Relaxed structures from a DFT study of these cases:
- an O vacancy with 2 Al in place of Hf and Zr beside it near the interface of orthorhombic Hf0.5Zr0.5O2(100) on amorphous SiO2
- an O vacancy near the interface of orthorhombic Hf0.5Zr0.5O2(100) on amorphous SiO2

They can include metastable forms and reference structures, such as a clean host or a free molecule. Learned potentials proposed many of the starting structures, and made any amorphous part.

A periodic cell (Al2Hf24O173Si37Zr24, charge +1, net moment 1 μB), relaxed in r2SCAN:
260
Lattice="11.3069 0 0 0.0483 11.343 0 0 0 25.8547" pbc="T T T"
O 11.195 10.249 0.031
O 6.737 1.036 0.14
O 2.866 5.988 0.134
O 9.309 1.83 0.244
O 4.944 7.64 0.221
O 7.264 8.812 0.25
O 0.342 6.747 0.299
O 4.88 4.08 0.398
O 2.453 10.904 0.367
Zr 2.439 1.816 0.932
Zr 9.121 4.079 0.923
Hf 1.097 4.942 0.924
Hf 3.56 9.284 1.057
Zr 11.304 8.574 1.171
Hf 5.929 2.743 1.343
Zr 4.648 5.819 1.257
Zr 6.847 10.671 1.26
Hf 10.474 0.581 1.423
Hf 8.237 7.368 1.389
O 8.814 10.702 1.733
O 4.27 1.556 1.765
O 10.926 3.65 1.816
O 6.597 6.164 1.849
O 1.868 8.412 1.877
O 7.709 3.285 2.415
O 2.046 3.383 2.426
O 5.34 10.057 2.402
O 0.952 1.058 2.464
O 9.928 7.892 2.547
O 3.235 5.556 2.647
O 8.907 5.576 2.578
O 6.51 0.993 2.732
O 4.173 7.893 2.657
O 11.052 10.204 2.687
O 0.719 6.089 2.93
O 5.314 3.977 3.007
O 7.504 8.636 2.967
O 3.025 10.688 3.024
O 9.805 1.585 3.105
Zr 4.619 0.479 3.604
Zr 0.288 2.819 3.599
Zr 7.075 5.081 3.633
Zr 2.434 7.296 3.605
Zr 9.286 9.662 3.71
Hf 5.664 8.56 3.949
Hf 7.974 1.78 4.006
Hf 3.451 4.048 3.998
Hf 10.321 6.268 4
Hf 1.273 10.852 3.977
O 3.506 1.954 4.45
O 10.351 4.203 4.512
O 5.845 6.498 4.47
O 1.26 8.76 4.499
O 8.115 11.069 4.519
O 9.594 8.059 5.049
O 5.083 10.307 5.02
O 0.529 1.255 5.057
O 7.332 3.522 5.059
O 2.777 5.779 5.113
O 1.69 3.532 5.204
O 8.489 5.798 5.224
O 6.201 1.264 5.312
O 3.966 8.05 5.268
O 10.737 10.35 5.294
O 4.716 4.219 5.71
O 0.196 6.483 5.723
O 6.986 8.781 5.669
O 2.487 11.049 5.717
O 9.191 1.972 5.777
Zr 2.333 1.778 6.267
Zr 9.158 4.046 6.288
Zr 4.599 6.309 6.265
Zr 0.094 8.598 6.27
Zr 6.877 10.858 6.271
Hf 10.4 0.597 6.629
Hf 5.919 2.85 6.632
Hf 1.388 5.095 6.643
Hf 8.144 7.4 6.573
Hf 3.663 9.654 6.602
O 6.449 6.218 7.134
O 1.946 8.503 7.121
O 4.186 1.71 7.16
O 10.985 3.934 7.195
O 8.71 10.796 7.174
O 9.907 7.927 7.637
O 5.415 10.202 7.63
O 0.858 1.096 7.668
O 7.687 3.396 7.73
O 3.167 5.623 7.683
O 2.063 3.327 7.848
O 8.798 5.658 7.846
O 6.585 1.119 7.95
O 4.291 7.952 7.888
O 11.072 10.198 7.895
O 7.535 8.555 8.335
O 5.316 3.909 8.409
O 0.777 6.24 8.369
O 3.062 10.789 8.372
O 9.83 1.665 8.478
Zr 4.777 0.627 8.904
Zr 6.973 5.194 8.917
Zr 2.514 7.435 8.859
Zr 9.254 9.741 8.886
Zr 0.273 2.798 8.972
Hf 10.204 6.385 9.157
Hf 1.247 10.869 9.234
Hf 7.972 1.898 9.336
Hf 3.478 3.992 9.274
Hf 5.735 8.662 9.269
O 5.714 6.582 9.726
O 1.221 8.793 9.671
O 10.373 4.321 9.852
O 3.593 1.92 9.988
O 8.283 11.236 10.007
O 2.817 5.816 10.204
O 9.595 8.132 10.2
O 5.202 10.436 10.196
O 0.972 1.272 10.314
O 1.657 3.638 10.362
O 7.371 3.653 10.421
O 8.447 5.938 10.43
O 10.691 10.509 10.534
O 6.214 1.439 10.599
O 3.873 8.153 10.623
O 4.671 4.29 11.028
O 0.028 6.568 11.023
O 6.97 8.906 10.974
O 2.469 10.756 11.115
O 9.245 2.06 11.154
Al 2.533 1.198 11.262
Zr 0.085 8.639 11.373
Al 9.567 0.321 11.46
Zr 9.11 4.213 11.509
Hf 1.291 5.144 11.529
Zr 4.47 6.355 11.476
Zr 6.606 10.956 11.663
Hf 8.223 7.58 11.849
Hf 5.965 3.069 12.083
O 6.401 6.331 12.192
O 1.636 8.384 12.448
Hf 3.326 9.394 12.354
O 10.976 4.082 12.476
O 8.36 11.023 12.571
O 3.361 1.261 12.825
O 2.619 6.063 12.774
O 9.781 8.678 12.764
O 8.875 5.865 13.001
O 4.999 10.495 13.024
O 5.988 1.305 13.096
O 7.571 3.818 13.207
O 10.35 11.232 13.187
O 1.96 3.602 13.285
O 4.598 7.628 13.287
O 4.675 3.612 13.552
Si 6.123 7.169 13.626
O 7.265 8.263 13.552
Si 4.598 0.64 13.683
Si 0.442 3.91 13.886
Si 10.027 9.791 13.961
Si 7.92 5.157 14.149
O 2.73 9.961 14.212
Si 3.296 3.724 14.327
O 0.654 5.447 14.408
Si 2.148 6.19 14.381
O 0.144 9.335 14.564
O 11.129 2.712 14.685
O 6.582 5.976 14.659
O 3.18 5.171 15.08
O 2.059 7.58 15.123
Si 1.67 9.165 15.108
O 8.947 9.759 15.149
O 4.574 0.788 15.309
O 2.867 2.631 15.445
O 8.842 4.992 15.466
O 0.287 0.413 15.962
Si 11.053 1.915 16.091
Si 4.041 1.957 16.333
O 9.485 7.452 16.363
O 9.488 1.825 16.46
O 5.094 3.191 16.53
Si 9.072 9.019 16.598
Si 9.42 5.873 16.727
O 1.579 9.637 16.669
O 10.827 5.184 17.143
Si 0.381 10.62 17.14
O 0.557 2.796 17.178
O 7.5 3.152 17.406
O 7.656 9.12 17.41
O 10.284 9.806 17.351
O 3.584 1.502 17.828
Si 8.747 2.254 17.827
Si 6.019 3.617 17.79
Si 11.126 3.901 18.107
O 8.559 5.68 18.056
O 6.039 5.191 18.2
O 0.595 0.121 18.499
O 8.267 0.922 18.584
O 9.791 3.162 18.684
Si 6.987 8.931 18.898
O 5.525 2.734 19.047
Si 7.299 5.857 19.022
O 5.374 9.042 19.164
Si 4.183 1.874 19.317
O 0.758 4.32 19.323
O 7.274 7.421 19.366
O 1.288 6.905 19.669
O 0.585 9.392 19.931
O 7.672 10.036 19.854
Si 8.427 0.084 19.954
Si 0.247 10.954 19.987
O 4.598 0.524 20.077
O 10.001 11.122 20.276
O 3.263 2.697 20.385
O 7.486 5.067 20.415
Si 1.199 5.446 20.367
Si 1.511 8.252 20.543
O 3.047 8.748 20.472
Si 4.652 8.802 20.617
O 2.664 5.147 20.947
O 0.976 0.421 21.128
O 7.903 1.009 21.144
O 5.098 4.359 21.208
Si 3.58 3.927 21.431
O 5.167 7.452 21.351
O 0.189 5.519 21.636
Si 4.657 0.18 21.668
Si 6.598 4.639 21.698
O 5.08 9.962 21.671
O 0.949 7.986 22.047
O 7.234 3.3 22.312
O 3.246 0.409 22.363
Si 7.206 1.698 22.391
O 5.704 1.113 22.473
Si 1.677 0.64 22.551
O 6.513 5.8 22.826
Si 0.419 6.637 22.796
Si 5.461 7.031 22.886
O 3.375 3.669 23.024
O 1.388 2.12 23.144
O 8.054 1.357 23.738
O 4.096 6.67 23.66
O 10.374 6.737 23.667
O 6.163 8.235 23.736
O 1.221 10.906 23.666
O 1.606 6.258 23.811
Si 2.511 2.833 24.112
Si 2.818 6.944 24.648
O 3.316 1.715 24.946
Si 7.929 1.864 25.245
O 2.657 8.469 25.164
Si 5.881 8.668 25.246
Si 10.188 6.413 25.256
Si 1.146 11.08 25.253
O 1.876 3.564 25.472
O 10.69 4.763 25.506
O 7.447 3.369 25.622
O 5.213 10.092 25.639
O 0.601 1.205 25.785
O 8.644 5.866 25.813
O 9.686 7.96 25.85

A periodic cell (Al2Hf24O173Si37Zr24), relaxed in r2SCAN:
260
Lattice="11.3069 0 0 0.0483 11.343 0 0 0 25.8547" pbc="T T T"
O 9.71 7.955 0.027
O 2.903 5.979 0.107
O 11.212 10.233 0.058
O 6.753 1.035 0.159
O 4.976 7.625 0.227
O 9.323 1.834 0.265
O 0.384 6.76 0.305
O 7.29 8.813 0.261
O 4.889 4.071 0.408
O 2.469 10.891 0.383
Zr 2.443 1.809 0.963
Zr 9.14 4.09 0.96
Hf 1.133 4.959 0.972
Hf 3.581 9.268 1.063
Zr 11.314 8.567 1.216
Zr 4.66 5.807 1.275
Zr 6.854 10.667 1.288
Hf 5.936 2.743 1.373
Hf 8.244 7.364 1.41
Hf 10.48 0.575 1.454
O 4.276 1.552 1.784
O 10.944 3.657 1.845
O 8.82 10.704 1.755
O 6.613 6.151 1.857
O 1.893 8.406 1.874
O 7.715 3.28 2.445
O 2.05 3.364 2.446
O 5.335 10.052 2.416
O 0.956 1.05 2.496
O 3.193 5.542 2.614
O 8.916 5.572 2.593
O 9.924 7.89 2.575
O 4.187 7.874 2.67
O 11.058 10.202 2.714
O 6.512 0.987 2.754
O 0.712 6.105 2.937
O 5.307 3.996 3.007
O 7.5 8.64 2.977
O 9.81 1.581 3.129
O 3.025 10.688 3.069
Zr 4.622 0.472 3.638
Zr 0.288 2.81 3.633
Zr 2.445 7.295 3.627
Zr 7.083 5.078 3.662
Zr 9.288 9.662 3.746
Hf 7.976 1.771 4.045
Hf 3.447 4.045 4.006
Hf 10.32 6.268 4.032
Hf 5.668 8.559 3.979
Hf 1.273 10.849 4.023
O 3.504 1.947 4.463
O 10.355 4.199 4.535
O 5.845 6.495 4.473
O 1.255 8.752 4.5
O 8.111 11.059 4.544
O 0.531 1.251 5.108
O 7.329 3.517 5.08
O 2.782 5.771 5.096
O 9.597 8.057 5.069
O 5.079 10.306 5.053
O 1.692 3.524 5.204
O 8.49 5.797 5.231
O 6.218 1.254 5.339
O 3.975 8.046 5.292
O 10.733 10.349 5.314
O 4.712 4.204 5.708
O 0.196 6.473 5.735
O 6.991 8.783 5.685
O 9.193 1.957 5.803
O 2.469 11.028 5.785
Zr 2.343 1.777 6.304
Zr 9.154 4.036 6.321
Zr 4.6 6.291 6.292
Zr 0.101 8.595 6.296
Zr 6.867 10.854 6.323
Hf 8.144 7.399 6.598
Hf 10.407 0.595 6.682
Hf 5.903 2.834 6.67
Hf 1.38 5.072 6.656
Hf 3.668 9.634 6.651
O 4.191 1.653 7.136
O 6.457 6.223 7.126
O 1.963 8.47 7.108
O 10.985 3.879 7.215
O 8.706 10.796 7.209
O 9.91 7.926 7.65
O 7.687 3.376 7.745
O 3.141 5.639 7.66
O 5.418 10.174 7.672
O 0.883 1.085 7.766
O 2.063 3.323 7.84
O 8.803 5.654 7.837
O 4.302 7.937 7.915
O 11.095 10.188 7.88
O 6.55 1.12 8.013
O 5.303 3.982 8.368
O 0.77 6.192 8.365
O 7.529 8.529 8.367
O 9.827 1.613 8.521
O 3.059 10.711 8.511
Zr 6.977 5.189 8.915
Zr 2.515 7.389 8.86
Zr 9.267 9.713 8.921
Zr 4.727 0.622 9
Zr 0.276 2.776 9.029
Hf 10.217 6.371 9.172
Hf 3.478 3.923 9.303
Hf 5.732 8.671 9.316
Hf 1.205 10.843 9.288
Hf 7.959 1.867 9.378
O 1.15 8.69 9.595
O 5.724 6.578 9.734
O 3.691 2.028 9.838
O 10.274 4.272 9.797
O 8.26 11.205 10.091
O 2.823 5.81 10.239
O 9.648 8.104 10.213
O 1.581 3.688 10.339
O 5.243 10.441 10.298
O 7.333 3.64 10.415
O 8.434 5.944 10.419
O 10.635 10.45 10.419
O 0.861 1.171 10.532
O 3.891 8.139 10.647
O 6.284 1.406 10.713
O 11.319 6.512 11.029
O 7.017 8.901 11.013
O 4.704 4.278 11.056
O 9.211 2.048 11.172
Al 9.678 0.334 11.45
Zr 0.209 8.64 11.415
O 1.918 10.314 11.371
Zr 9.075 4.192 11.47
Zr 4.507 6.31 11.473
Hf 1.322 5.165 11.58
Hf 8.294 7.576 11.847
Zr 6.676 10.917 11.758
Hf 5.894 3.01 12.12
Al 1.385 0.497 12.16
O 6.429 6.353 12.194
O 10.945 3.973 12.381
O 1.688 7.99 12.504
Hf 3.301 9.186 12.46
O 9.826 8.739 12.671
O 8.634 10.935 12.701
O 10.971 0.004 12.822
O 2.786 5.847 12.849
O 2.94 0.832 13.007
O 8.867 5.821 12.98
O 5.701 1.21 13.078
O 4.947 10.346 13.063
O 7.503 3.783 13.229
O 1.87 3.454 13.329
O 4.605 7.586 13.321
O 4.539 3.484 13.574
Si 6.155 7.175 13.624
O 7.301 8.267 13.576
Si 4.367 0.446 13.71
Si 9.949 10.082 13.691
Si 0.352 3.861 13.814
Si 7.899 5.133 14.127
O 0.592 5.445 14.172
O 2.666 9.777 14.261
Si 3.181 3.636 14.376
Si 2.107 6.132 14.366
O 0.045 9.428 14.439
O 10.982 2.755 14.701
O 6.577 5.967 14.655
O 8.985 9.962 15.032
Si 1.481 9.08 15.091
O 2.997 5.054 15.184
O 1.881 7.485 15.163
O 4.457 0.638 15.344
O 8.851 5.013 15.43
O 2.791 2.523 15.493
O 0.303 0.484 15.963
Si 11.021 1.966 16.115
O 9.414 7.554 16.25
Si 3.986 1.848 16.343
Si 9.02 9.147 16.439
O 9.48 1.799 16.543
O 5.068 3.072 16.487
Si 9.389 5.977 16.646
O 1.42 9.583 16.648
O 10.81 5.328 17.106
Si 0.305 10.656 17.113
O 0.516 2.908 17.155
O 7.583 9.214 17.261
O 10.174 9.909 17.313
O 7.469 3.168 17.379
Si 5.969 3.596 17.726
O 3.559 1.452 17.868
Si 8.73 2.325 17.867
O 8.501 5.744 17.951
Si 11.096 4.037 18.067
O 5.971 5.188 18.076
O 0.561 0.138 18.483
O 8.244 1.048 18.702
O 9.761 3.305 18.658
Si 6.957 8.995 18.768
Si 7.218 5.89 18.888
O 5.48 2.773 19.025
O 7.157 7.457 19.187
O 5.365 9.169 19.153
Si 4.166 1.885 19.333
O 0.744 4.437 19.279
O 1.383 6.976 19.695
O 7.746 10.014 19.74
O 0.604 9.428 19.942
Si 8.43 0.082 19.976
Si 0.254 10.987 19.987
O 4.628 0.569 20.121
O 7.411 5.124 20.295
O 10.013 11.169 20.301
O 3.237 2.699 20.402
Si 1.217 5.511 20.362
O 3.083 8.856 20.536
Si 1.556 8.322 20.579
Si 4.699 8.895 20.629
O 2.656 5.145 20.963
O 0.995 0.445 21.13
O 7.84 0.851 21.241
O 5.083 4.348 21.216
O 5.21 7.525 21.333
Si 3.564 3.924 21.452
Si 6.602 4.656 21.615
O 0.189 5.597 21.615
Si 4.676 0.234 21.713
O 5.162 10.03 21.7
O 0.968 8.044 22.072
O 7.301 3.313 22.163
O 3.247 0.395 22.388
Si 7.201 1.726 22.399
O 5.667 1.225 22.525
Si 1.678 0.644 22.57
O 6.546 5.814 22.75
Si 0.44 6.682 22.804
Si 5.498 7.051 22.859
O 3.367 3.672 23.046
O 1.39 2.124 23.165
O 4.134 6.672 23.626
O 10.405 6.753 23.692
O 6.204 8.226 23.745
O 1.214 10.912 23.683
O 8.05 1.44 23.753
O 1.642 6.275 23.787
Si 2.51 2.834 24.144
Si 2.862 6.942 24.632
O 3.314 1.709 24.966
O 2.713 8.468 25.149
Si 7.937 1.884 25.279
Si 10.22 6.416 25.283
Si 5.91 8.659 25.257
Si 1.155 11.071 25.277
O 1.884 3.563 25.505
O 10.717 4.774 25.544
O 5.237 10.083 25.646
O 7.455 3.383 25.664
O 0.61 1.194 25.812
O 8.666 5.867 25.826

A periodic cell (Al2Hf24O173Si37Zr24, charge -1, net moment 1 μB), relaxed in r2SCAN:
260
Lattice="11.3069 0 0 0.0483 11.343 0 0 0 25.8547" pbc="T T T"
O 9.691 7.967 0.011
O 11.195 10.247 0.036
O 6.733 1.048 0.141
O 2.876 5.994 0.139
O 4.945 7.641 0.237
O 9.309 1.846 0.255
O 0.357 6.765 0.304
O 7.267 8.823 0.258
O 4.884 4.102 0.393
O 2.45 10.912 0.374
Zr 2.423 1.825 0.961
Zr 9.121 4.098 0.951
Hf 1.106 4.966 0.972
Hf 3.562 9.306 1.1
Zr 11.305 8.584 1.198
Zr 4.647 5.825 1.292
Zr 6.845 10.685 1.278
Hf 10.467 0.59 1.442
Hf 5.917 2.762 1.355
Hf 8.234 7.378 1.408
O 8.81 10.716 1.729
O 4.261 1.573 1.766
O 10.924 3.663 1.829
O 6.599 6.175 1.857
O 1.872 8.417 1.881
O 7.698 3.296 2.424
O 2.033 3.388 2.437
O 5.333 10.059 2.405
O 0.947 1.066 2.468
O 3.197 5.559 2.643
O 8.902 5.587 2.588
O 9.922 7.902 2.563
O 6.495 1.007 2.725
O 4.167 7.892 2.677
O 11.045 10.215 2.689
O 0.701 6.101 2.93
O 5.297 4.011 2.996
O 7.497 8.647 2.968
O 3.02 10.692 3.007
O 9.796 1.599 3.106
Zr 4.617 0.49 3.625
Zr 0.276 2.831 3.63
Zr 2.432 7.306 3.644
Zr 7.073 5.095 3.664
Zr 9.284 9.67 3.738
Hf 7.96 1.794 4.024
Hf 3.44 4.063 4.023
Hf 10.312 6.28 4.032
Hf 5.665 8.562 3.976
Hf 1.27 10.86 3.992
O 3.495 1.968 4.437
O 10.347 4.215 4.525
O 5.841 6.502 4.475
O 1.255 8.774 4.499
O 8.092 11.08 4.493
O 5.073 10.311 5.014
O 0.519 1.264 5.056
O 7.316 3.535 5.068
O 2.765 5.789 5.115
O 9.584 8.071 5.064
O 1.684 3.541 5.218
O 8.487 5.805 5.239
O 6.179 1.278 5.291
O 3.966 8.048 5.285
O 10.737 10.365 5.278
O 4.7 4.227 5.71
O 0.197 6.499 5.717
O 6.982 8.781 5.669
O 2.494 11.063 5.7
O 9.175 1.983 5.772
Zr 2.332 1.788 6.29
Zr 9.144 4.058 6.334
Zr 4.59 6.308 6.315
Zr 0.071 8.62 6.302
Zr 6.862 10.879 6.283
Hf 10.389 0.613 6.642
Hf 8.123 7.403 6.619
Hf 3.651 9.659 6.624
Hf 5.904 2.854 6.663
Hf 1.37 5.111 6.675
O 1.928 8.524 7.121
O 8.71 10.791 7.11
O 4.169 1.71 7.156
O 10.971 3.936 7.213
O 6.446 6.203 7.15
O 5.414 10.2 7.612
O 0.859 1.111 7.661
O 7.674 3.404 7.744
O 3.146 5.634 7.676
O 9.893 7.946 7.654
O 6.569 1.151 7.907
O 2.039 3.346 7.872
O 8.823 5.656 7.871
O 4.256 7.957 7.907
O 11.06 10.219 7.862
O 0.753 6.289 8.344
O 7.503 8.523 8.337
O 5.292 3.899 8.41
O 3.044 10.79 8.35
O 9.823 1.675 8.473
Zr 4.804 0.591 8.929
Zr 2.471 7.449 8.896
Zr 9.2 9.792 8.904
Zr 0.28 2.8 9.008
Zr 7.007 5.152 8.976
Hf 10.194 6.465 9.222
Hf 1.232 10.873 9.211
Hf 3.479 3.955 9.314
Hf 5.721 8.61 9.305
Hf 7.964 1.863 9.391
O 5.661 6.527 9.741
O 1.175 8.829 9.668
O 8.042 11.162 9.806
O 3.577 1.868 9.963
O 10.671 4.461 9.971
O 2.757 5.78 10.173
O 9.534 8.205 10.244
O 5.13 10.377 10.172
O 0.931 1.248 10.317
O 1.721 3.523 10.433
O 8.452 5.933 10.435
O 10.59 10.586 10.442
O 7.218 3.618 10.482
O 6.159 1.403 10.598
O 3.793 8.112 10.648
O 0.044 6.731 10.999
O 6.889 8.825 11.005
O 4.593 4.25 11.077
O 2.416 10.748 11.117
O 9.286 1.974 11.182
Al 2.505 1.201 11.259
Hf 1.12 5.12 11.401
Zr 11.342 8.805 11.418
Zr 9.076 4.109 11.5
Zr 4.392 6.305 11.493
Al 9.741 0.299 11.716
Zr 6.611 10.91 11.66
Hf 8.214 7.558 11.899
Hf 5.947 3.031 12.108
O 6.334 6.281 12.202
Hf 3.279 9.386 12.366
O 8.342 10.987 12.433
O 10.959 4.124 12.546
O 1.569 8.446 12.494
O 2.429 6.035 12.745
O 3.353 1.229 12.819
O 9.792 8.553 12.852
O 8.808 5.875 13.018
O 4.963 10.453 13.043
O 10.786 10.911 13.038
O 5.99 1.256 13.111
O 1.939 3.532 13.335
O 7.539 3.774 13.254
O 4.525 7.555 13.304
O 4.661 3.536 13.592
Si 6.065 7.117 13.628
O 7.193 8.231 13.58
Si 4.591 0.605 13.676
Si 0.444 3.894 13.928
Si 10.166 9.722 13.971
Si 7.887 5.133 14.148
Si 3.274 3.684 14.332
O 2.714 9.921 14.264
Si 2.115 6.145 14.381
O 0.654 5.372 14.58
O 11.098 2.67 14.689
O 6.541 5.937 14.677
O 0.127 9.127 14.78
O 3.216 5.156 15.027
O 9.017 9.817 15.124
O 2.124 7.515 15.177
Si 1.699 9.087 15.175
O 4.556 0.763 15.312
O 2.858 2.629 15.502
O 8.82 4.987 15.476
O 0.313 0.391 15.981
Si 11.063 1.889 16.097
Si 4.045 1.931 16.337
O 9.444 7.464 16.373
O 9.504 1.779 16.501
O 5.118 3.148 16.543
Si 9.093 9.052 16.563
Si 9.401 5.88 16.714
O 1.635 9.618 16.738
O 0.549 2.801 17.18
O 10.808 5.202 17.166
Si 0.409 10.591 17.151
O 7.516 3.14 17.432
O 7.668 9.178 17.386
O 10.298 9.8 17.379
O 3.602 1.484 17.848
Si 6.029 3.596 17.794
Si 8.763 2.243 17.851
Si 11.123 3.913 18.104
O 8.55 5.668 18.054
O 6.029 5.175 18.195
O 0.605 0.117 18.51
O 8.267 0.927 18.629
O 9.802 3.159 18.705
Si 7.002 8.953 18.867
Si 7.286 5.86 19
O 5.536 2.733 19.069
O 5.392 9.086 19.174
Si 4.193 1.873 19.329
O 0.759 4.338 19.322
O 7.251 7.429 19.308
O 1.315 6.919 19.686
O 7.714 10.011 19.861
Si 8.443 0.071 19.98
O 0.607 9.404 19.964
Si 0.265 10.966 20
O 4.608 0.529 20.104
O 10.021 11.136 20.309
O 3.271 2.696 20.4
O 7.471 5.103 20.413
Si 1.203 5.455 20.372
O 3.074 8.76 20.497
Si 1.537 8.264 20.566
Si 4.682 8.826 20.63
O 2.663 5.142 20.957
O 0.995 0.442 21.136
O 7.894 0.963 21.185
O 5.095 4.366 21.223
Si 3.579 3.926 21.449
O 5.202 7.475 21.359
O 0.194 5.537 21.642
Si 4.664 0.195 21.695
Si 6.598 4.652 21.696
O 5.105 9.981 21.694
O 0.968 7.993 22.065
O 7.253 3.306 22.279
O 3.249 0.407 22.385
Si 7.209 1.708 22.406
O 5.698 1.145 22.497
Si 1.681 0.654 22.57
O 6.517 5.803 22.833
Si 0.433 6.644 22.814
Si 5.471 7.043 22.9
O 3.375 3.674 23.041
O 1.391 2.137 23.154
O 4.099 6.682 23.654
O 10.387 6.745 23.682
O 1.213 10.92 23.675
O 8.058 1.387 23.753
O 1.623 6.259 23.817
O 6.17 8.24 23.756
Si 2.508 2.846 24.141
Si 2.83 6.957 24.664
O 3.307 1.72 24.959
O 2.67 8.482 25.166
Si 7.927 1.883 25.266
Si 10.198 6.423 25.278
Si 5.878 8.674 25.27
Si 1.141 11.085 25.268
O 1.874 3.577 25.495
O 10.697 4.78 25.531
O 7.446 3.388 25.632
O 5.21 10.1 25.648
O 0.593 1.211 25.79
O 8.647 5.876 25.821
